Relaxed point defects in CdIn4As4S (R3m)

Each is one defect in a periodic cell, named by the atoms that it adds and removes. Nearby atoms may have rearranged, and its site needn't be the most stable one. Unless it was free, the lattice is the bulk crystal's, which may come from another functional.

Ge in place of one As atom (As27Cd7GeIn28S7, charge +1), relaxed in r2SCAN+rVV10:
70
Lattice="-8.5509 -7.4053 0 2.1377 -11.1079 0 0 -2.4684 17.4208" pbc="T T T"
Cd -4.263 -14.604 0.095
Cd 0.013 -7.139 0.118
S -4.138 -12.125 0.835
S -0.04 -12.293 0.916
S -6.349 -8.633 0.939
S -2.081 -8.496 0.911
S -4.352 -4.902 0.908
S -0.099 -4.668 0.852
S -6.406 -14.985 1.705
In -4.197 -12.266 3.335
In 0.013 -12.374 3.421
In -6.407 -8.71 3.443
In -2.152 -8.544 3.402
In -4.309 -4.895 3.406
In -0.075 -4.873 3.351
Ge -6.401 -13.566 3.719
In -6.429 -16.275 3.91
As -2.133 -13.57 4.265
As -4.22 -9.859 4.279
As -2.168 -6.114 4.275
As -0.003 -2.465 4.308
As -0.141 -9.949 4.35
As -6.311 -6.277 4.359
In -6.423 -13.829 6.744
In -2.134 -13.646 6.909
In -4.278 -9.958 6.919
In -2.158 -6.22 6.921
In -4.22 -17.402 7.009
In -0.068 -10.004 6.997
In -0.007 -2.546 6.954
As -6.41 -11.308 7.639
As -6.407 -18.595 7.811
As -4.257 -14.912 7.763
As -0.025 -7.512 7.757
As -2.148 -3.773 7.821
As -2.181 -11.225 7.857
As -4.227 -7.527 7.859
In -6.414 -11.19 10.346
In -4.304 -14.84 10.426
In 0.008 -7.453 10.421
In -6.399 -18.552 10.451
In -2.141 -11.153 10.495
In -4.258 -7.455 10.502
In -2.173 -3.729 10.471
As -0.005 -4.985 11.25
As -6.41 -16.095 11.325
As -2.168 -16.089 11.324
As -4.288 -12.39 11.306
As 0.021 -12.373 11.339
As -6.403 -8.726 11.29
As -2.104 -8.691 11.352
In -0.009 -4.957 13.886
In -6.414 -16.053 13.974
In -2.192 -16.063 13.972
In -4.304 -12.353 13.951
In -0.019 -12.326 13.98
In -6.374 -8.651 13.954
In -2.088 -8.655 14.004
As -6.431 -13.587 14.825
As -2.141 -13.585 14.794
As -4.244 -9.896 14.824
As -2.151 -6.167 14.789
As 0.013 -2.486 14.765
As -4.305 -17.316 14.915
As 0.048 -9.895 14.947
Cd 0.026 -3.03 17.252
Cd -6.365 -13.559 17.416
Cd -2.047 -13.368 17.361
Cd -4.256 -9.816 17.407
Cd -2.295 -6.098 17.37

Ge in place of one As atom (As63Cd16GeIn64S16, charge -1), relaxed in r2SCAN+rVV10:
160
Lattice="-17.1018 0 0 -8.5509 -14.8106 0 -8.5509 4.9369 17.4208" pbc="T T T"
Cd -21.373 -14.8 0.023
Cd -23.511 -11.105 0.021
Cd -19.226 -11.097 0.03
Cd -14.976 -11.099 0.031
Cd -10.696 -11.109 0.022
Cd -17.098 -7.417 0.028
Cd -12.815 -7.397 0.009
Cd -8.552 -7.403 0.01
Cd -4.283 -7.4 0.01
Cd -19.232 -3.709 0.024
Cd -14.962 -3.705 0.023
Cd -10.683 -3.701 0.007
Cd -6.413 -3.707 0.008
Cd -17.1 0.001 0.019
Cd -8.549 -0.013 0.007
Cd -4.277 0.002 0.021
S -17.102 -12.372 0.881
S -21.373 -12.335 0.915
S -12.832 -12.344 0.915
S -8.551 -12.34 0.91
S -19.26 -8.623 0.887
S -14.937 -8.624 0.886
S -10.682 -8.638 0.906
S -6.42 -8.635 0.908
S -17.095 -4.942 0.919
S -12.815 -4.931 0.909
S -8.549 -4.938 0.91
S -4.279 -4.935 0.908
S -14.96 -1.233 0.911
S -10.689 -1.241 0.906
S -6.412 -1.246 0.908
S -2.137 -1.237 0.91
In -25.662 -12.339 3.419
In -21.364 -12.32 3.428
In -17.112 -12.274 3.407
In -12.856 -12.332 3.428
In -19.183 -8.669 3.415
In -15.018 -8.668 3.413
In -23.516 -8.64 3.416
In -10.697 -8.649 3.415
In -17.095 -4.952 3.432
In -21.362 -4.934 3.416
In -12.832 -4.932 3.417
In -8.553 -4.935 3.418
In -19.241 -1.233 3.419
In -14.964 -1.224 3.419
In -10.698 -1.218 3.414
In -6.413 -1.225 3.417
As -23.515 -13.563 4.262
As -19.23 -13.575 4.257
As -14.99 -13.579 4.254
As -10.703 -13.572 4.261
As -21.381 -9.851 4.256
Ge -17.099 -9.87 4.27
As -12.827 -9.858 4.257
As -8.553 -9.869 4.265
As -19.244 -6.179 4.255
As -14.949 -6.181 4.256
As -10.69 -6.173 4.261
As -6.409 -6.165 4.26
As -17.099 -2.468 4.263
As -12.825 -2.466 4.264
As -8.558 -2.464 4.259
As -4.281 -2.467 4.264
In -17.103 -9.868 6.845
In -25.652 -9.876 6.912
In -21.36 -9.88 6.899
In -12.844 -9.884 6.899
In -23.506 -6.173 6.912
In -19.219 -6.175 6.9
In -14.98 -6.177 6.901
In -10.696 -6.174 6.913
In -21.375 -2.462 6.912
In -17.101 -2.469 6.911
In -12.831 -2.464 6.913
In -8.552 -2.456 6.911
In -19.245 1.239 6.909
In -14.963 1.241 6.91
In -10.695 1.259 6.9
In -6.416 1.257 6.897
As -27.795 -11.103 7.787
As -23.508 -11.101 7.787
As -19.227 -11.097 7.807
As -14.978 -11.099 7.808
As -25.651 -7.403 7.789
As -21.364 -7.406 7.786
As -17.099 -7.417 7.809
As -12.835 -7.411 7.786
As -23.516 -3.7 7.789
As -19.24 -3.704 7.789
As -14.964 -3.707 7.79
As -10.689 -3.701 7.789
As -21.385 0.007 7.787
As -17.103 0.003 7.78
As -12.824 0.005 7.789
As -8.555 0.014 7.783
In -27.792 -11.107 10.432
In -23.511 -11.107 10.432
In -19.245 -11.109 10.436
In -14.958 -11.109 10.437
In -25.652 -7.405 10.439
In -21.372 -7.405 10.432
In -17.101 -7.397 10.438
In -12.829 -7.407 10.432
In -23.513 -3.699 10.439
In -19.236 -3.7 10.434
In -14.967 -3.701 10.435
In -10.69 -3.7 10.439
In -21.377 0.006 10.433
In -17.101 0.002 10.426
In -12.827 0.005 10.434
In -8.552 0.008 10.43
As -27.792 -8.64 11.315
As -23.51 -8.639 11.315
As -19.235 -8.64 11.32
As -14.966 -8.64 11.32
As -25.652 -4.935 11.318
As -21.374 -4.936 11.316
As -17.101 -4.931 11.326
As -12.828 -4.938 11.315
As -23.515 -1.228 11.314
As -19.238 -1.23 11.306
As -14.965 -1.231 11.307
As -10.688 -1.229 11.315
As -21.373 2.469 11.325
As -17.1 2.469 11.304
As -12.828 2.468 11.325
As -8.55 2.473 11.32
In -17.1 2.47 13.95
In -27.788 -8.634 13.965
In -23.515 -8.634 13.965
In -19.241 -8.636 13.965
In -14.961 -8.636 13.965
In -25.652 -4.935 13.97
In -21.38 -4.934 13.965
In -17.102 -4.932 13.968
In -12.822 -4.935 13.965
In -23.516 -1.234 13.964
In -19.238 -1.231 13.952
In -14.964 -1.233 13.953
In -10.686 -1.234 13.965
In -21.373 2.471 13.968
In -12.827 2.468 13.968
In -8.55 2.468 13.966
As -29.925 -9.871 14.846
As -25.651 -9.878 14.832
As -21.378 -9.873 14.845
As -17.101 -9.872 14.842
As -27.789 -6.169 14.849
As -19.24 -6.168 14.846
As -14.963 -6.167 14.844
As -25.651 -2.466 14.847
As -21.371 -2.463 14.834
As -17.102 -2.461 14.837
As -12.83 -2.464 14.834
As -23.511 1.235 14.846
As -19.232 1.235 14.834
As -14.968 1.232 14.835
As -10.688 1.234 14.847
As -23.514 -6.169 14.85

One interstitial H atom (As28Cd7HIn28S7, charge +1), loosely relaxed in r2SCAN+rVV10:
71
Lattice="-8.5509 -7.4053 0 2.1377 -11.1079 0 0 -2.4684 17.4208" pbc="T T T"
Cd -4.261 -14.853 0.003
Cd -2.085 -11.079 0.02
Cd -4.194 -7.387 0.015
Cd 0.063 -7.434 0.005
Cd -2.13 -3.675 0.006
Cd -0.008 -0.007 0.007
Cd -6.374 -11.092 0.598
S -6.379 -16.066 0.913
S -4.216 -12.366 0.916
S 0.023 -12.344 0.916
S -6.373 -8.597 0.919
S -2.089 -8.633 0.909
S 0.006 -4.952 0.915
S -4.244 -4.932 0.903
In -6.405 -16.043 3.422
In -4.237 -12.357 3.45
In 0.026 -12.336 3.425
In -2.12 -8.648 3.418
In -0.009 -4.954 3.448
In -4.259 -4.934 3.409
In -6.394 -8.608 3.455
As -6.392 -13.583 4.266
As -2.095 -13.591 4.273
As -4.255 -9.886 4.263
As 0.022 -9.882 4.271
As -6.391 -6.155 4.28
As -2.135 -6.193 4.275
As 0.029 -2.483 4.257
In -4.267 -17.284 6.93
In -6.406 -13.586 6.919
In -2.131 -13.585 6.919
In -4.269 -9.885 6.917
In 0.005 -9.882 6.918
In -2.139 -6.184 6.925
In 0.012 -2.493 6.907
As -6.401 -18.545 7.76
As -4.26 -14.823 7.788
As -6.396 -11.129 7.79
As -2.123 -11.125 7.782
As -4.266 -7.428 7.788
As 0.011 -7.421 7.779
As -2.126 -3.72 7.776
In -6.414 -18.555 10.394
In -4.258 -14.818 10.43
In -6.399 -11.109 10.434
In -2.127 -11.115 10.423
In -4.271 -7.415 10.43
In -0.007 -7.416 10.421
In -2.142 -3.701 10.414
As -6.402 -16.086 11.23
As -2.119 -16.064 11.3
As -4.255 -12.357 11.301
As 0.01 -12.36 11.31
As -6.401 -8.653 11.302
As -2.129 -8.658 11.301
As 0.005 -4.946 11.271
In -6.403 -16.182 13.848
In -2.128 -16.049 13.937
In -4.15 -12.286 13.938
In -6.391 -8.637 13.939
In -2.121 -8.636 13.937
In -0.095 -4.873 13.899
In 0.018 -12.338 13.955
As -6.398 -13.606 14.442
As -4.247 -17.289 14.831
As -2.092 -13.604 14.849
As -4.25 -9.86 14.846
As 0.009 -9.881 14.835
As -2.131 -6.188 14.837
As 0.033 -2.458 14.838
H -6.464 -13.756 15.989

One interstitial H atom (As28Cd7HIn28S7, charge -1), loosely relaxed in r2SCAN+rVV10:
71
Lattice="-8.5509 -7.4053 0 2.1377 -11.1079 0 0 -2.4684 17.4208" pbc="T T T"
Cd -4.13 -14.854 0.002
Cd -2.164 -11.164 0.009
Cd -6.343 -11.102 0.016
Cd -4.305 -7.411 0.025
Cd -2.102 -3.653 0.018
Cd 0.038 -7.429 0.361
S -6.186 -16.178 0.776
S -4.26 -12.402 0.933
S 0.008 -12.32 0.93
S -6.382 -8.677 0.948
S -2.254 -8.737 0.882
S -4.176 -4.957 0.941
S 0.039 -4.797 0.886
H 0.192 -7.533 2.37
In -6.733 -15.861 3.199
In 0.015 -12.384 3.441
In -4.255 -12.281 3.443
In -2.081 -8.609 3.373
In 0.013 -4.973 3.379
In -6.432 -8.561 3.465
In -4.358 -4.975 3.457
As -4.466 -17.177 4.207
As -2.141 -13.596 4.282
As -6.372 -13.526 4.313
As -0.027 -9.938 4.314
As -4.258 -9.811 4.266
As -2.153 -6.156 4.273
As 0.025 -2.503 4.276
In -4.287 -17.272 6.842
In -6.397 -13.572 6.945
In -2.145 -13.576 6.932
In -4.27 -9.867 6.905
In 0.008 -9.893 6.944
In -2.138 -6.171 6.915
In -0.002 -2.468 6.913
As -6.387 -18.524 7.815
As -4.268 -14.838 7.823
As -6.401 -11.106 7.809
As -2.138 -11.116 7.822
As -4.281 -7.405 7.788
As 0.009 -7.42 7.801
As -2.128 -3.706 7.811
In -4.262 -7.419 10.442
In 0 -7.423 10.447
In -6.406 -18.511 10.458
In -4.287 -14.831 10.471
In -6.404 -11.107 10.452
In -2.13 -11.114 10.466
In -2.124 -3.68 10.46
As -2.115 -16.058 11.299
As -4.264 -12.361 11.328
As -6.397 -8.648 11.329
As 0.014 -4.956 11.311
As -6.419 -16.065 11.377
As 0.018 -12.335 11.373
As -2.121 -8.659 11.364
In -2.118 -16.047 13.934
In -6.445 -16.078 14.047
In -4.262 -12.348 13.977
In 0.015 -12.289 14.043
In -2.089 -8.668 14.034
In -6.4 -8.637 13.979
In 0.007 -4.953 13.958
As -4.237 -17.278 14.83
As -6.392 -13.589 14.841
As -2.113 -13.599 14.832
As -4.262 -9.886 14.849
As -2.126 -6.181 14.84
As 0.02 -2.497 14.822
As 0.012 -9.882 15.078
Cd -8.488 -9.976 17.416

One interstitial Ag atom (AgAs28Cd7In28S7, charge -1), loosely relaxed in r2SCAN+rVV10:
71
Lattice="-8.5509 -7.4053 0 2.1377 -11.1079 0 0 -2.4684 17.4208" pbc="T T T"
Cd -6.403 -18.428 0.033
Cd -2.134 -11.139 0.023
Cd -4.325 -7.379 0.022
Cd -4.27 -14.903 0.059
S -6.748 -15.884 0.844
S -3.948 -4.845 0.841
S -4.204 -12.437 0.93
S 0.043 -12.265 0.924
S -6.425 -8.834 0.896
S -2.281 -8.694 0.926
S 0.065 -4.899 0.922
Ag -6.427 -6.134 1.546
In -6.412 -16.042 3.337
In -4.293 -4.941 3.341
In -4.288 -12.336 3.429
In -0.017 -12.334 3.427
In -6.421 -8.629 3.424
In -2.136 -8.632 3.422
In -0.007 -4.931 3.42
As -6.415 -13.592 4.276
As -2.144 -13.596 4.269
As -4.271 -9.873 4.285
As 0.015 -9.871 4.277
As -2.15 -6.167 4.275
As -0.006 -2.469 4.283
As -4.279 -17.277 4.404
In -6.412 -13.586 6.914
In -2.141 -13.594 6.911
In -4.279 -9.883 6.926
In -0.006 -9.875 6.92
In -2.146 -6.179 6.919
In -0.008 -2.474 6.926
In -4.285 -17.301 7.053
As -4.272 -14.799 7.833
As -6.411 -11.121 7.795
As -2.134 -11.13 7.796
As -4.247 -7.439 7.843
As 0.006 -7.414 7.793
As -2.139 -3.721 7.8
As -6.448 -18.547 7.85
In -6.402 -11.102 10.441
In -2.137 -11.115 10.444
In 0.006 -7.409 10.438
In -2.145 -3.715 10.448
In -6.44 -18.541 10.483
In -4.276 -14.801 10.468
In -4.272 -7.421 10.473
As -6.408 -16.063 11.314
As -2.137 -16.059 11.327
As -4.267 -12.341 11.337
As -6.411 -8.652 11.34
As -2.119 -8.654 11.315
As 0.017 -4.942 11.292
As -0.019 -12.374 11.354
In 0.02 -4.917 13.936
In -6.416 -16.047 13.965
In -2.143 -16.044 13.977
In -4.274 -12.324 13.986
In -0.005 -12.335 14.002
In -6.419 -8.621 13.993
In -2.143 -8.622 13.951
As -6.402 -13.588 14.823
As -4.268 -9.864 14.846
As -0.018 -9.858 14.824
As -2.102 -6.149 14.799
As -4.273 -17.271 14.869
As -2.137 -13.585 14.852
As 0.009 -2.475 14.853
Cd -6.311 -13.734 17.416
Cd -0.288 -9.775 17.411
Cd -1.926 -6.026 17.385

One interstitial Ag atom (AgAs28Cd7In28S7, atomic moments summing to 0.6 μB), relaxed in r2SCAN+rVV10:
71
Lattice="-8.5509 -7.4053 0 2.1377 -11.1079 0 0 -2.4684 17.4208" pbc="T T T"
Cd -2.136 -3.73 0.15
S -6.416 -16.06 0.917
S -4.211 -12.348 0.884
S 0.003 -12.19 0.877
S -6.44 -8.703 0.876
S -2.161 -8.605 0.878
S -4.433 -5.04 0.866
S 0.161 -5.04 0.877
Ag -2.131 -3.682 2.954
In -6.412 -16.033 3.4
In -4.239 -12.297 3.372
In -0.011 -12.104 3.394
In -6.431 -8.683 3.363
In -2.196 -8.591 3.364
In 0.187 -5.051 3.393
In -4.474 -5.014 3.38
As -6.281 -13.614 4.346
As -2.141 -13.562 4.274
As -4.279 -9.862 4.268
As -0.03 -9.729 4.331
As -6.501 -6.261 4.329
As -2.141 -6.155 4.259
As -0.004 -2.482 4.272
In -2.144 -13.567 6.923
In -4.289 -9.875 6.924
In -2.15 -6.17 6.907
In -0.007 -2.48 6.919
In -4.291 -17.295 6.981
In -6.399 -13.583 7
In -0.014 -9.856 6.981
As -6.431 -18.535 7.808
As -4.251 -14.835 7.824
As -6.415 -11.111 7.815
As -2.146 -11.107 7.806
As -4.27 -7.42 7.802
As -0.005 -7.393 7.821
As -2.142 -3.714 7.792
In -2.145 -3.702 10.44
In -6.425 -18.51 10.451
In -4.258 -14.823 10.47
In -6.43 -11.101 10.464
In -2.141 -11.083 10.456
In -4.269 -7.4 10.45
In -0.009 -7.383 10.465
As -2.116 -16.06 11.348
As -6.414 -16.045 11.302
As -4.272 -12.348 11.284
As -0.004 -12.35 11.301
As -6.409 -8.634 11.304
As -2.131 -8.63 11.347
As -0.009 -4.931 11.346
In -6.422 -16.034 13.943
In -4.28 -12.333 13.917
In -0.006 -12.34 13.941
In -6.412 -8.627 13.946
In -2.122 -16.051 14.004
In -2.139 -8.607 14.003
In -0.024 -4.934 14.001
As -4.283 -17.276 14.813
As -6.4 -13.574 14.799
As -2.143 -13.57 14.798
As -4.274 -9.886 14.799
As 0.007 -9.886 14.808
As 0.009 -2.458 14.81
As -2.131 -6.171 14.951
Cd -4.324 -17.282 17.399
Cd -6.341 -13.634 17.382
Cd -2.123 -13.51 17.382
Cd -8.528 -9.855 17.396
Cd -4.345 -9.928 17.383
Cd 0.021 -9.923 17.393

One interstitial Ag atom (AgAs64Cd16In64S16, charge +1), relaxed in r2SCAN+rVV10:
161
Lattice="-17.1018 0 0 -8.5509 -14.8106 0 -8.5509 4.9369 17.4208" pbc="T T T"
Cd -23.514 -11.107 0.025
Cd -19.236 -11.109 0.026
Cd -14.959 -11.106 0.026
Cd -10.685 -11.104 0.024
Cd -21.379 -7.417 0.038
Cd -17.094 -7.416 0.039
Cd -12.821 -7.405 0.025
Cd -8.55 -7.406 0.023
Cd -14.95 -3.702 0.038
Cd -10.686 -3.704 0.025
Cd -6.423 -3.7 0.038
Cd -17.091 0.008 0.036
Cd -12.822 0.001 0.025
Cd -8.55 0.002 0.026
Cd -4.28 0.011 0.04
Cd -19.24 -3.701 0.184
S -21.377 -12.342 0.912
S -17.097 -12.341 0.913
S -12.821 -12.336 0.92
S -8.551 -12.338 0.919
S -19.237 -8.641 0.919
S -14.955 -8.641 0.921
S -10.686 -8.639 0.915
S -6.417 -8.642 0.92
S -17.087 -4.945 0.933
S -12.82 -4.942 0.921
S -8.553 -4.942 0.92
S -4.289 -4.946 0.933
S -14.961 -1.235 0.918
S -10.686 -1.237 0.913
S -6.412 -1.234 0.918
S -2.136 -1.217 0.933
In -25.656 -12.336 3.422
In -21.381 -12.338 3.415
In -17.101 -12.337 3.415
In -12.827 -12.335 3.423
In -23.521 -8.637 3.423
In -19.242 -8.637 3.424
In -14.962 -8.637 3.424
In -10.692 -8.635 3.418
In -21.386 -4.938 3.445
In -17.096 -4.938 3.445
In -12.825 -4.935 3.424
In -8.555 -4.936 3.423
In -19.241 -1.223 3.445
In -14.965 -1.23 3.423
In -10.69 -1.233 3.415
In -6.416 -1.23 3.423
As -23.518 -13.571 4.272
As -19.241 -13.573 4.263
As -14.964 -13.572 4.273
As -10.69 -13.565 4.285
As -21.381 -9.871 4.273
As -17.102 -9.87 4.273
As -12.825 -9.869 4.278
As -8.557 -9.869 4.275
As -19.241 -6.171 4.282
As -14.957 -6.172 4.285
As -10.69 -6.17 4.278
As -6.423 -6.173 4.285
As -17.101 -2.465 4.282
As -12.827 -2.466 4.272
As -8.553 -2.467 4.272
As -4.279 -2.465 4.282
In -25.663 -9.865 6.917
In -21.382 -9.863 6.916
In -17.098 -9.863 6.916
In -12.821 -9.866 6.921
In -23.519 -6.171 6.929
In -19.24 -6.167 6.929
In -14.96 -6.169 6.93
In -10.69 -6.174 6.921
In -21.376 -2.466 6.928
In -17.102 -2.465 6.928
In -12.831 -2.47 6.915
In -8.546 -2.472 6.916
In -19.239 1.243 6.929
In -14.973 1.239 6.915
In -10.687 1.239 6.904
In -6.404 1.237 6.916
As -27.792 -11.102 7.806
As -23.52 -11.101 7.782
As -19.24 -11.103 7.77
As -14.964 -11.104 7.786
As -25.656 -7.402 7.805
As -21.378 -7.402 7.8
As -17.101 -7.401 7.8
As -12.825 -7.403 7.806
As -23.515 -3.701 7.799
As -19.239 -3.7 7.804
As -14.963 -3.699 7.8
As -10.689 -3.699 7.786
As -21.375 0.003 7.799
As -17.102 0.004 7.8
As -12.826 0.006 7.769
As -8.55 0.003 7.769
In -27.795 -11.1 10.449
In -23.602 -11.05 10.413
In -19.242 -11.059 10.4
In -14.895 -11.062 10.419
In -25.659 -7.398 10.448
In -21.376 -7.395 10.442
In -17.1 -7.393 10.442
In -12.824 -7.401 10.449
In -10.689 -3.775 10.42
In -23.508 -3.703 10.441
In -19.238 -3.697 10.45
In -14.967 -3.698 10.443
In -21.369 0.001 10.441
In -17.104 0.003 10.442
In -12.863 -0.009 10.399
In -8.509 -0.019 10.4
As -27.791 -8.635 11.327
As -23.514 -8.616 11.333
As -19.238 -8.622 11.327
As -14.967 -8.622 11.332
As -25.641 -4.933 11.332
As -21.375 -4.933 11.324
As -17.1 -4.93 11.323
As -12.836 -4.935 11.332
As -10.685 -1.275 11.302
As -23.5 -1.238 11.326
As -19.236 -1.23 11.324
As -14.97 -1.232 11.326
As -21.37 2.463 11.332
As -17.115 2.465 11.332
As -12.883 2.511 11.296
As -8.507 2.495 11.301
Ag -10.717 1.258 12.327
In -27.789 -8.637 13.973
In -23.523 -8.631 13.98
In -19.236 -8.626 13.971
In -14.953 -8.633 13.98
In -25.651 -4.946 13.98
In -21.373 -4.935 13.971
In -17.097 -4.933 13.97
In -12.822 -4.945 13.979
In -10.683 -1.288 14.032
In -23.501 -1.24 13.971
In -19.235 -1.231 13.97
In -14.966 -1.236 13.97
In -21.365 2.476 13.978
In -17.109 2.479 13.978
In -12.879 2.506 14.031
In -8.496 2.496 14.03
As -19.235 -6.164 14.849
As -21.368 -2.468 14.849
As -17.099 -2.466 14.848
As -29.924 -9.871 14.851
As -25.653 -9.869 14.851
As -21.374 -9.842 14.862
As -17.1 -9.848 14.859
As -27.787 -6.172 14.852
As -23.508 -6.165 14.852
As -14.964 -6.167 14.851
As -25.626 -2.48 14.862
As -12.843 -2.478 14.861
As -23.489 1.22 14.861
As -19.236 1.234 14.85
As -14.984 1.225 14.861
As -10.685 1.237 14.973

One interstitial Na atom (As28Cd7In28NaS7, charge -1), relaxed in r2SCAN+rVV10:
71
Lattice="-8.5509 -7.4053 0 2.1377 -11.1079 0 0 -2.4684 17.4208" pbc="T T T"
Cd -6.392 -11.1 0.028
Cd -8.523 -7.395 0.041
Cd -0.003 -7.396 0.023
Cd -2.127 -11.127 0.056
S -4.233 -4.921 0.314
S -6.419 -16.036 0.929
S -4.27 -12.344 0.938
S -2.128 -8.651 0.929
S -6.399 -8.644 0.934
S 0.029 -4.93 0.92
S 0.028 -12.321 0.955
In -4.298 -4.966 2.861
In -2.155 -8.587 3.448
In -0.015 -4.955 3.441
In -6.407 -16.076 3.452
In -4.242 -12.353 3.458
In -0.048 -12.357 3.477
In -6.439 -8.605 3.455
As -2.139 -13.67 4.281
As -6.399 -13.59 4.269
As -4.285 -9.87 4.264
As -0.029 -9.875 4.289
As -6.367 -6.145 4.283
As -2.193 -6.126 4.276
As -0.009 -2.481 4.282
Na -4.302 -5 5.922
In -6.284 -13.576 6.909
In -0.027 -9.875 6.925
In -4.344 -9.811 6.906
In -0.073 -2.595 6.924
In -4.574 -17.486 6.971
In -2.114 -13.343 6.965
In -1.905 -6.391 6.962
As -4.18 -14.887 7.733
As -6.415 -11.122 7.786
As -4.306 -7.36 7.76
As -2.211 -3.825 7.757
As 1.902 -11.303 7.937
As -2.195 -10.937 7.899
As 0.242 -7.48 7.908
In -4.26 -14.851 10.373
In -6.398 -11.12 10.425
In -4.285 -7.417 10.405
In -2.154 -3.736 10.402
In -2.136 -11.091 10.533
In 0.023 -7.441 10.526
In -6.464 -18.568 10.555
As -6.375 -16.08 11.336
As -2.134 -16.073 11.324
As -4.273 -12.399 11.286
As -6.401 -8.67 11.326
As 0.016 -4.939 11.285
As -0.039 -12.415 11.391
As -2.145 -8.627 11.37
In -4.277 -12.396 13.927
In 0.037 -4.906 13.919
In -2.133 -16.054 13.972
In -6.423 -16.049 13.964
In -0.017 -12.375 14.028
In -6.398 -8.643 13.977
In -2.145 -8.619 14.011
As -4.285 -17.279 14.802
As -6.414 -13.59 14.848
As -4.264 -9.942 14.784
As 0.002 -9.891 14.849
As -2.079 -6.133 14.792
As -2.15 -13.61 14.884
As 0.024 -2.474 14.866
Cd -4.34 -17.236 17.386
Cd -4.261 -9.969 17.37
Cd -2.016 -6.083 17.375

One interstitial Na atom (As64Cd16In64NaS16, charge +1), relaxed in r2SCAN+rVV10:
161
Lattice="-17.1018 0 0 -8.5509 -14.8106 0 -8.5509 4.9369 17.4208" pbc="T T T"
Cd -12.846 -14.488 0.032
Cd -23.514 -11.118 0.015
Cd -19.249 -11.105 0.015
Cd -15.022 -11.063 0.001
Cd -10.65 -11.075 0.002
Cd -17.091 -7.458 0.003
Cd -8.562 -7.481 0.001
Cd -12.825 -7.406 0.01
Cd -4.278 -7.385 0.015
Cd -18.956 -3.853 0.037
Cd -6.699 -3.864 0.033
Cd -14.896 -3.677 0.002
Cd -10.738 -3.689 0
Cd -12.823 0.004 0.014
Cd -8.541 -0.007 0.013
Cd -0.018 -0.013 0.014
S -17.111 -12.351 0.906
S -8.555 -12.356 0.906
S -21.379 -12.345 0.911
S -19.248 -8.633 0.905
S -14.955 -8.631 0.926
S -10.703 -8.641 0.927
S -6.404 -8.645 0.906
S -12.821 -4.953 0.926
S -4.275 -4.885 0.865
S -6.377 -1.265 0.866
S -2.187 -1.262 0.865
S -14.969 -1.227 0.906
S -10.681 -1.235 0.905
S -12.839 -12.176 0.971
S -16.951 -5.014 0.969
S -8.694 -5.034 0.971
In -25.658 -12.344 3.411
In -21.379 -12.343 3.414
In -17.107 -12.342 3.411
In -23.516 -8.644 3.411
In -19.239 -8.637 3.411
In -14.967 -8.639 3.431
In -10.69 -8.644 3.431
In -21.378 -4.923 3.384
In -12.824 -4.938 3.43
In -19.257 -1.243 3.385
In -14.964 -1.234 3.411
In -10.69 -1.238 3.409
In -6.405 -1.245 3.388
In -12.834 -12.325 3.488
In -8.566 -4.952 3.488
In -17.084 -4.942 3.486
As -23.519 -13.576 4.266
As -19.241 -13.581 4.266
As -14.975 -13.592 4.264
As -10.69 -13.59 4.263
As -21.376 -9.873 4.266
As -17.106 -9.876 4.269
As -12.83 -9.855 4.31
As -8.55 -9.878 4.269
As -19.251 -6.167 4.262
As -14.947 -6.18 4.31
As -10.706 -6.185 4.31
As -6.398 -6.173 4.263
As -17.112 -2.455 4.264
As -12.828 -2.468 4.269
As -8.546 -2.463 4.264
As -4.279 -2.47 4.271
In -25.66 -9.871 6.916
In -21.377 -9.871 6.913
In -17.096 -9.872 6.916
In -23.509 -6.172 6.918
In -19.243 -6.17 6.916
In -21.379 -2.47 6.925
In -17.106 -2.465 6.918
In -12.828 -2.478 6.915
In -8.549 -2.468 6.918
In -19.241 1.229 6.917
In -14.969 1.232 6.913
In -10.688 1.23 6.913
In -6.417 1.228 6.918
In -12.829 -9.868 6.954
In -14.959 -6.175 6.954
In -10.695 -6.177 6.955
As -27.789 -11.114 7.798
As -23.518 -11.106 7.777
As -19.237 -11.109 7.777
As -14.969 -11.115 7.8
As -25.646 -7.406 7.799
As -21.376 -7.407 7.796
As -17.109 -7.407 7.798
As -12.828 -7.406 7.833
As -23.517 -3.705 7.794
As -19.24 -3.704 7.794
As -14.969 -3.698 7.8
As -10.688 -3.699 7.799
As -21.38 -0.001 7.793
As -17.103 0.001 7.796
As -12.829 -0.005 7.777
As -8.554 -0.002 7.796
In -27.79 -11.108 10.446
In -23.549 -11.087 10.415
In -19.204 -11.091 10.416
In -14.963 -11.11 10.448
In -25.654 -7.406 10.448
In -21.375 -7.403 10.441
In -17.102 -7.409 10.446
In -23.516 -3.704 10.442
In -19.239 -3.706 10.441
In -14.966 -3.706 10.448
In -10.691 -3.705 10.447
In -21.376 -0.001 10.441
In -17.105 -0.003 10.44
In -12.827 -0.044 10.416
In -8.548 -0.005 10.441
In -12.827 -7.407 10.472
As -12.827 2.466 11.197
As -27.786 -8.643 11.327
As -23.511 -8.637 11.321
As -19.243 -8.641 11.323
As -14.969 -8.645 11.328
As -25.654 -4.937 11.315
As -21.378 -4.937 11.316
As -17.103 -4.941 11.316
As -12.828 -4.933 11.328
As -23.513 -1.236 11.317
As -19.24 -1.237 11.315
As -14.969 -1.235 11.323
As -10.685 -1.234 11.323
As -21.375 2.467 11.315
As -17.101 2.464 11.32
As -8.549 2.461 11.322
In -12.826 2.467 13.784
In -27.791 -8.637 13.971
In -23.523 -8.64 13.964
In -19.232 -8.644 13.966
In -14.961 -8.642 13.972
In -25.659 -4.936 13.958
In -21.38 -4.935 13.962
In -17.101 -4.945 13.959
In -12.829 -4.94 13.972
In -23.511 -1.234 13.962
In -19.24 -1.238 13.961
In -14.96 -1.244 13.967
In -10.694 -1.24 13.967
In -21.372 2.473 13.958
In -17.101 2.476 13.963
In -8.547 2.474 13.965
As -29.925 -9.876 14.842
As -25.651 -9.874 14.843
As -21.38 -9.896 14.846
As -17.102 -9.876 14.844
As -27.79 -6.169 14.842
As -23.517 -6.172 14.834
As -19.244 -6.176 14.835
As -14.967 -6.174 14.842
As -25.653 -2.464 14.835
As -21.376 -2.469 14.839
As -17.101 -2.472 14.834
As -12.826 -2.47 14.845
As -23.513 1.236 14.834
As -19.233 1.232 14.833
As -14.946 1.242 14.847
As -10.706 1.245 14.848
Na -12.831 2.465 16.764
